Relaxed surfaces of SiSGa2 (I-42d)

Miller indices refer to the conventional cell with roughly a = 5.6 Å, c = 11.1 Å. A slab's termination, or an adsorbate's site, needn't be the most stable one. Unless it was free, the lattice is the bulk crystal's, which may come from another functional.

A (110) slab (12 Ga, 6 S and 6 Si atoms), relaxed in r2SCAN:
24
Lattice="6.8475 0 0 -2.3721 6.4235 0 0 0 23.8107" pbc="T T F"
Si 2.435 3.183 6.539
S 6.772 0.019 7.083
Ga 0.402 2.282 7.436
Ga 2.306 5.368 7.478
Ga 3.271 2.415 8.688
S 5.608 3.243 8.893
Si 3.314 0.061 9.042
Ga -1.286 5.677 9.031
S 2.157 3.291 10.832
Ga -0.097 2.412 10.948
Si 6.77 0.022 10.963
Ga 2.123 5.748 10.98
Ga 3.309 2.536 12.831
Si 5.584 3.234 12.848
Ga -1.283 5.624 12.862
S 3.343 0.08 12.978
Ga -0.1 2.466 14.78
Si 2.128 3.272 14.769
S 6.794 0.031 14.917
Ga 2.085 5.627 15.123
Ga 3.492 2.156 16.333
Ga -0.784 5.493 16.375
S 5.586 3.231 16.728
Si 1.249 6.395 17.272

A (101) slab (24 Ga, 12 S and 12 Si atoms), relaxed in r2SCAN with the first 22 atoms held:
48
Lattice="6.8475 0 0 -2.3721 10.1268 0 0 0 28.8376" pbc="T T F"
S 4.61 4.015 11.315
S 0 9.078 11.315
Ga 1.244 1.029 11.936
Ga 3.482 6.092 11.936
S 5.796 0.465 12.557
S 1.186 5.528 12.557
Ga 4.619 2.498 13.231
Ga 0.009 7.561 13.231
Si 2.372 1.978 13.798
Si 4.61 7.041 13.798
Ga 1.195 3.945 14.419
Ga 3.433 9.009 14.419
Si 5.796 3.491 15.04
Si 1.186 8.554 15.04
Ga 2.43 0.439 15.607
Ga 4.668 5.503 15.607
S 2.372 5.004 16.281
S -2.238 10.067 16.281
Ga 5.854 2.018 16.902
Ga 1.244 7.081 16.902
S 3.558 1.454 17.522
S -1.052 6.517 17.522
Ga 1.195 9.345 7.638
S -1.146 9.53 7.631
S 4.723 4.85 7.848
Ga 1.598 6.944 8.195
Ga 0.193 1.212 8.604
Si 4.687 1.034 8.738
Si -0.45 5.814 8.822
Ga 3.74 3.166 9.281
Ga -1.348 7.994 9.42
Si 1.433 2.604 10.022
Si 3.192 7.456 10.008
Ga 2.306 9.593 10.617
Ga 0.073 4.454 10.686
Ga 2.503 3.473 18.146
Ga 4.558 8.59 18.248
Si 0.255 3.072 18.664
Si 2.311 7.996 18.881
Ga -0.85 4.999 19.452
Ga 1.001 10.116 19.52
Si 3.817 4.135 20.012
Ga -0.304 1.444 20.219
Si -1.278 9.592 20.237
Ga 2.574 6.247 20.655
S 4.319 2.008 20.867
S 0.142 6.081 21.237
Ga 4.95 7.445 21.367

A (211) slab (20 Ga, 10 S and 10 Si atoms), relaxed in r2SCAN with the first 14 atoms held:
40
Lattice="6.8475 0 0 0.1344 10.4 0 0 0 25.674" pbc="T T F"
Ga 4.686 9.719 10.873
Si 5.796 5.214 11.201
Ga 3.549 5.942 11.451
Si 4.61 1.502 11.805
Ga 2.363 2.198 12.134
S 3.558 8.19 12.41
Ga 1.263 8.95 12.764
S 2.372 4.478 13.014
Ga 0.077 5.27 13.29
Si 1.186 0.766 13.619
Ga 5.786 1.493 13.869
Si 0.134 7.453 14.223
Ga 4.735 8.149 14.551
S 5.796 3.741 14.828
Si 6.759 9.619 6.83
S 6.022 7.49 7.542
Ga 4.843 0.523 7.753
S 4.662 2.843 8.108
Ga 3.847 7.517 8.286
Si 3.339 9.695 8.868
Ga 1.041 10.214 8.915
Ga 2.688 3.625 8.973
Si 2.381 5.954 9.306
Ga 0.086 6.695 9.648
S 1.115 2.168 9.865
Ga 5.722 3.005 10.327
S 6.942 8.878 10.667
Ga 3.572 4.53 15.289
S 4.61 0.029 15.385
Ga 2.298 0.761 15.732
Si 3.588 6.775 16.13
Ga 1.335 7.459 16.299
Si 2.276 3.01 16.626
Ga 6.846 3.661 17.221
S 1.469 9.634 17.228
Ga 5.302 7.624 17.599
Ga 6.024 10.173 17.628
S 0.154 6.058 17.889
Ga 3.98 2.564 18.154
Si 6.049 1.949 18.909

A (102) slab (24 Ga, 12 S and 12 Si atoms), relaxed in r2SCAN:
48
Lattice="5.5358 0 0 0 15.7747 0 0 0 23.8835" pbc="T T F"
Si 2.906 9.84 6.512
Si 2.973 5.884 6.604
S 2.753 13.874 7.019
S 2.741 1.959 7.073
Ga 1.77 7.895 7.311
Ga 1.667 11.682 7.37
Ga 1.736 4.094 7.529
Ga 1.631 15.768 7.61
Ga 4.098 9.837 8.603
Ga 3.91 5.936 8.854
Si 5.43 11.797 8.906
Ga 4.139 13.784 8.941
S 5.473 7.861 8.964
Si 5.365 0.027 9.087
Ga 4.059 2 9.105
S 5.453 3.941 9.052
S 2.689 9.866 10.844
Si 2.698 5.951 10.921
Ga 1.241 11.785 10.886
S 2.666 13.819 10.926
Ga 1.308 0.093 10.988
Si 2.679 2.035 11.039
Ga 1.288 7.868 11.01
Ga 1.339 4.003 11.104
Ga 4.107 9.887 12.78
Si 5.447 11.855 12.844
Ga 4.055 6.022 12.874
Ga 4.076 13.797 12.896
S 5.434 0.071 12.958
Ga 4.009 2.106 12.997
S 5.457 4.025 13.039
Si 5.466 7.94 12.962
S 2.685 9.949 14.832
Ga 1.291 11.89 14.778
Si 2.597 13.864 14.796
Ga 1.371 0.106 14.942
S 2.705 6.03 14.92
Si 2.662 2.094 14.977
Ga 1.142 7.955 15.029
Ga 1.33 4.054 15.281
Ga 4.399 13.897 16.273
Ga 4.504 9.796 16.355
Ga 4.435 2.208 16.514
Ga 4.538 5.995 16.572
S 5.509 11.931 16.81
S 5.521 0.016 16.864
Si 0.205 8.007 17.279
Si 0.138 4.05 17.371
